Relaxed surfaces of ThOSe (P4/nmm)

Miller indices refer to the conventional cell with roughly a = 4.0 Å, c = 7.1 Å. A slab's termination, or an adsorbate's site, needn't be the most stable one. Unless it was free, the lattice is the bulk crystal's, which may come from another functional.

A (111) slab (10 O, 10 Se and 10 Th atoms), relaxed in r2SCAN:
30
Lattice="5.7107 0 0 2.8553 7.6269 0 0 0 27.8648" pbc="T T F"
Se 2.855 1.855 7.969
Th 5.711 0.811 8.231
O 4.144 6.69 8.767
O 7.277 6.69 8.767
Se 5.711 3.741 8.985
Th 2.855 4.842 9.47
Th 5.711 7.203 10.376
Se 5.711 0.846 11.059
O 4.259 5.5 11.285
O 7.162 5.5 11.285
Se 2.855 2.594 11.604
Th 5.711 3.75 12.101
Th 2.855 6.189 13.138
Se 5.711 7.312 13.535
O 4.275 4.42 13.932
O 7.147 4.42 13.932
Se 5.711 1.527 14.329
Th 2.855 2.651 14.727
Th 5.711 5.09 15.764
Se 2.855 6.246 16.261
O 1.452 3.34 16.58
O 4.259 3.34 16.58
Se 2.855 0.367 16.806
Th 5.711 1.637 17.488
Th 2.855 3.998 18.395
Se 5.711 5.099 18.88
O 1.567 2.15 19.098
O 4.144 2.15 19.098
Th 2.855 0.402 19.634
Se 2.855 6.985 19.896

A (212) slab (14 O, 14 Se and 14 Th atoms), relaxed in r2SCAN:
42
Lattice="8.1439 0 0 -2.0022 8.8046 0 0 0 26.9642" pbc="T T F"
Se -1.267 7.601 7.784
Th 6.913 0.872 8.434
O 3.654 7.747 8.42
O 4.798 1.34 9.133
Se 6.844 3.839 9.215
Th 1.505 8.286 9.326
Se 1.476 1.745 9.521
Th 4.829 6.161 9.698
O 3.612 4.239 9.973
O 2.545 6.625 10.623
Th 1.481 4.463 10.894
Th 4.744 2.561 11.128
Se -0.576 6.786 11.115
Se 6.905 0.118 11.159
O 3.638 0.363 11.461
O 2.627 2.931 12.277
Th 1.479 0.812 12.481
Se 4.87 5.303 12.629
Se -0.59 3.107 12.733
Th 2.77 7.579 12.89
O 1.642 5.457 13.078
O 0.63 8.023 13.886
Th -0.498 5.902 14.074
Se 4.864 1.569 14.232
Se 5.546 8.177 14.336
Th 2.795 3.864 14.484
O 1.647 1.745 14.688
O 0.636 4.313 15.503
Th -0.469 2.115 15.836
Se 5.513 4.558 15.805
Se 2.848 6.695 15.849
Th 2.793 0.213 16.071
O -0.273 6.856 16.341
O 0.662 0.437 16.991
Th 5.587 7.32 17.266
Se 2.798 2.931 17.443
Th 0.767 5.195 17.638
Se 5.574 0.837 17.749
O -0.523 3.336 17.831
Th 5.505 3.804 18.53
O 6.762 5.734 18.544
Se 3.539 5.879 19.181

A (302) slab (18 O, 18 Se and 18 Th atoms), relaxed in r2SCAN:
54
Lattice="4.0381 0 0 0 22.7018 0 0 0 28.2671" pbc="T T F"
Se 3.029 1.101 7.874
O 3.029 20.721 8.994
Se 3.029 16.013 9.089
Th 3.029 3.877 9.155
O 1.01 4.926 9.236
Th 1.01 22.064 9.32
Se 3.029 7.935 10.144
O 3.029 12.847 10.085
Th 1.01 14.218 10.429
Th 3.029 18.913 10.367
Se 1.01 2.154 10.602
O 1.01 20.032 10.719
O 3.029 4.745 11.215
Th 3.029 10.991 11.409
Th 1.01 6.165 11.475
Se 3.029 22.452 11.703
O 1.01 12.105 11.781
Se 1.01 17.042 11.78
O 3.029 19.415 12.673
Se 1.01 9.083 12.799
Se 3.029 14.535 12.8
Th 3.029 2.803 12.863
O 1.01 4.04 13.172
Th 1.01 20.704 13.17
O 3.029 11.457 13.694
Se 3.029 6.518 13.905
Th 3.029 17.468 14.06
Th 1.01 12.707 14.207
Se 1.01 0.955 14.362
O 1.01 18.718 14.573
O 3.029 3.433 15.096
Th 3.029 9.471 15.097
Th 1.01 4.67 15.404
Se 1.01 15.64 15.467
Se 3.029 21.092 15.468
O 1.01 10.759 15.594
Se 3.029 13.133 16.487
O 3.029 18.07 16.487
Se 1.01 7.723 16.565
Th 3.029 1.308 16.792
Th 1.01 19.184 16.858
O 1.01 2.728 17.052
O 3.029 10.143 17.548
Se 3.029 5.319 17.665
Th 3.029 15.957 17.838
Th 1.01 11.261 17.9
Se 1.01 22.24 18.123
O 1.01 17.328 18.182
Th 3.029 8.111 18.947
O 3.029 2.547 19.031
Th 1.01 3.596 19.112
Se 1.01 14.162 19.178
O 1.01 9.454 19.273
Se 1.01 6.372 20.393

A (100) slab (8 O, 8 Se and 8 Th atoms), relaxed in r2SCAN:
24
Lattice="4.0381 0 0 0 7.0722 0 0 0 29.7532" pbc="T T F"
Se 1.01 2.509 7.713
O 3.029 6.542 7.809
Th 1.01 5.54 8.07
Th 3.029 1.328 9.651
O 1.01 7.014 9.779
Se 3.029 4.4 9.993
Se 1.01 2.485 11.802
O 3.029 7.042 11.831
Th 1.01 5.763 11.92
Th 3.029 1.332 13.82
Se 3.029 4.504 13.887
O 1.01 7.067 13.883
O 3.029 0.005 15.871
Se 1.01 2.568 15.866
Th 1.01 5.74 15.933
Th 3.029 1.309 17.834
O 1.01 0.03 17.922
Se 3.029 4.588 17.951
Se 1.01 2.672 19.761
O 3.029 0.058 19.974
Th 1.01 5.744 20.102
Th 3.029 1.532 21.683
O 1.01 0.53 21.945
Se 3.029 4.563 22.04

A (101) slab (8 O, 8 Se and 8 Th atoms), relaxed in r2SCAN:
24
Lattice="4.0381 0 0 0 8.1439 0 0 0 28.8641" pbc="T T F"
Se 3.029 0.655 7.825
O 3.029 5.516 8.397
Th 1.01 6.855 8.911
Th 3.029 3.503 9.447
O 1.01 4.54 9.99
Se 1.01 1.396 10.573
Se 3.029 6.837 11.304
O 3.029 3.646 11.792
Th 1.01 4.797 12.461
Th 3.029 1.472 12.9
O 1.01 2.653 13.558
Se 1.01 7.555 14.046
Se 3.029 4.863 14.818
O 3.029 1.622 15.306
Th 1.01 2.802 15.964
Th 3.029 7.621 16.403
O 1.01 0.628 17.072
Se 1.01 5.581 17.56
Se 3.029 2.878 18.291
O 3.029 7.879 18.874
Th 1.01 0.771 19.417
Th 3.029 5.563 19.953
O 1.01 6.902 20.467
Se 1.01 3.62 21.039

A (301) slab (16 O, 16 Se and 16 Th atoms), relaxed in r2SCAN with the first 20 atoms held:
48
Lattice="4.0381 0 0 0 21.5976 0 0 0 27.2254" pbc="T T F"
Se 1.01 10.439 11.482
Se 3.029 1.191 11.777
O 3.029 12.951 11.96
Th 1.01 14.255 12.208
Th 3.029 4.323 12.373
O 1.01 5.626 12.621
Se 1.01 17.387 12.804
Se 3.029 8.139 13.099
O 3.029 19.899 13.282
Th 1.01 21.203 13.53
Th 3.029 11.27 13.695
O 1.01 12.574 13.943
Se 1.01 2.737 14.126
Se 3.029 15.086 14.421
O 3.029 5.249 14.604
Th 1.01 6.553 14.853
Th 3.029 18.218 15.017
O 1.01 19.521 15.266
Se 1.01 9.684 15.449
Se 3.029 0.436 15.744
Se 3.029 1.824 7.835
O 1.01 5.82 8.501
Th 3.029 4.823 8.6
Se 3.029 8.885 9.064
Th 1.01 0.328 9.549
O 3.029 20.526 9.465
O 1.01 12.861 9.724
Th 3.029 11.939 9.859
Se 1.01 3.343 10.292
Se 3.029 15.775 10.472
O 3.029 5.974 10.567
Th 1.01 7.387 10.744
Th 3.029 18.951 11.115
O 1.01 20.16 11.281
O 3.029 12.313 15.944
Th 1.01 13.522 16.11
Th 3.029 3.488 16.482
O 1.01 4.901 16.659
Se 1.01 16.698 16.753
Se 3.029 7.533 16.933
Th 1.01 20.534 17.366
O 3.029 19.611 17.501
Th 3.029 10.547 17.677
O 1.01 11.946 17.76
Se 1.01 1.99 18.161
Th 1.01 6.052 18.625
O 3.029 5.055 18.724
Se 1.01 9.051 19.391
